Relaxed crystal structures

YBC2N2 (R-3m), relaxed in r2SCAN+rVV10:
{"group": "R-3m", "cell": {"a": 3.704, "c": 22.289}, "sites": [["Y", "3a", 0, 0, 0], ["B", "3b", 0, 0, 0.5], ["C", "6c", 0, 0, 0.4386], ["N", "6c", 0, 0, 0.3819]]}

Ca2BC2N2(CN) (R3m), relaxed in r2SCAN+rVV10:
{"group": "R3m", "cell": {"a": 3.974, "c": 32.316}, "sites": [["B", "3a", 0, 0, 0], ["C", "3a", 0, 0, 0.0428], ["C", "3a", 0, 0, 0.9575], ["N", "3a", 0, 0, 0.0814], ["N", "3a", 0, 0, 0.9185], ["Ca", "3a", 0, 0, 0.7673], ["Ca", "3a", 0, 0, 0.2425], ["N", "3a", 0, 0, 0.4792], ["C", "3a", 0, 0, 0.5155]]}

Ca2BC2N2(CN) (Cm), relaxed in r2SCAN+rVV10:
{"group": "Cm", "cell": {"a": 7.236, "b": 4.275, "c": 8.634, "beta": 100.03}, "sites": [["B", "2a", 0, 0, 0], ["C", "2a", 0.1565, 0, 0.1195], ["C", "2a", 0.8411, 0, 0.883], ["N", "2a", 0.2815, 0, 0.2357], ["N", "2a", 0.7149, 0, 0.7676], ["Ca", "2a", 0.6145, 0, 0.2794], ["Ca", "2a", 0.3853, 0, 0.7276], ["N", "2a", 0.9165, 0, 0.4707], ["C", "2a", 0.0752, 0, 0.5299]]}

Ca2BC2N2(CN) (P1), relaxed in r2SCAN+rVV10:
{"group": "P1", "cell": {"a": 3.911, "b": 7.214, "c": 10.35, "alpha": 76.47, "beta": 82.79, "gamma": 100.75}, "sites": [["B", "1a", 0.964, 0.035, 0.004], ["B", "1a", 0.2972, 0.4773, 0.0506], ["C", "1a", 0.071, 1.0019, 0.1312], ["C", "1a", 0.443, 0.5422, 0.1536], ["C", "1a", 0.8179, 0.9743, 0.9], ["C", "1a", 0.1944, 0.5142, 0.923], ["N", "1a", 0.1459, 0.9997, 0.2428], ["N", "1a", 0.5703, 0.564, 0.2528], ["N", "1a", 0.6898, 0.956, 0.7998], ["N", "1a", 0.1248, 0.5182, 0.8103], ["Ca", "1a", 0.6994, 0.2301, 0.2248], ["Ca", "1a", 0.0573, 0.6538, 0.3524], ["Ca", "1a", 0.1976, 0.8596, 0.7045], ["Ca", "1a", 0.5687, 0.2865, 0.8353], ["N", "1a", 0.728, 0.2659, 0.4647], ["N", "1a", 0.5077, 0.7469, 0.4921], ["C", "1a", 0.6268, 0.2761, 0.5736], ["C", "1a", 0.734, 0.7814, 0.5526]]}

Ca2BC2N2(CN) (P1), relaxed in r2SCAN:
{"group": "P1", "cell": {"a": 3.986, "b": 7.492, "c": 10.119, "alpha": 78.24, "beta": 82.77, "gamma": 99.13}, "sites": [["B", "1a", 0.964, 0.035, 0.004], ["B", "1a", 0.2957, 0.4516, 0.0671], ["C", "1a", 0.07, 0.0015, 0.1342], ["C", "1a", 0.4552, 0.5403, 0.16], ["C", "1a", 0.7861, 0.9657, 0.9085], ["C", "1a", 0.1868, 0.4857, 0.9383], ["N", "1a", 0.1492, -0.0038, 0.2473], ["N", "1a", 0.5872, 0.5854, 0.2529], ["N", "1a", 0.6407, 0.9368, 0.8125], ["N", "1a", 0.1084, 0.4889, 0.8246], ["Ca", "1a", 0.6898, 0.2254, 0.2286], ["Ca", "1a", 0.0657, 0.6647, 0.3554], ["Ca", "1a", 0.1419, 0.8127, 0.7387], ["Ca", "1a", 0.5699, 0.2731, 0.8382], ["N", "1a", 0.7987, 0.2936, 0.4551], ["N", "1a", 0.4899, 0.7502, 0.5055], ["C", "1a", 0.7169, 0.2941, 0.5701], ["C", "1a", 0.712, 0.7656, 0.5698]]}

Mg2BC2N2(CN) (P3m1), relaxed in r2SCAN+rVV10:
{"group": "P3m1", "cell": {"a": 3.541, "c": 11.704}, "sites": [["B", "1a", 0, 0, 0], ["C", "1a", 0, 0, 0.1166], ["C", "1a", 0, 0, 0.8835], ["N", "1a", 0, 0, 0.2257], ["N", "1a", 0, 0, 0.7743], ["Mg", "1b", "1/3", "2/3", 0.2718], ["Mg", "1b", "1/3", "2/3", 0.7289], ["N", "1b", "1/3", "2/3", 0.4449], ["C", "1b", "1/3", "2/3", 0.5437]]}

Sr2BC2N2(CN) (Cm), relaxed in r2SCAN+rVV10:
{"group": "Cm", "cell": {"a": 7.632, "b": 5.083, "c": 7.282, "beta": 93.4}, "sites": [["B", "2a", 0, 0, 0], ["C", "2a", 0.1625, 0, 0.0982], ["C", "2a", 0.8333, 0, 0.9103], ["N", "2a", 0.3066, 0, 0.1814], ["N", "2a", 0.6879, 0, 0.8307], ["Sr", "2a", 0.6435, 0, 0.2357], ["Sr", "2a", 0.3536, 0, 0.7732], ["N", "2a", 0.9186, 0, 0.4675], ["C", "2a", 0.059, 0, 0.542]]}
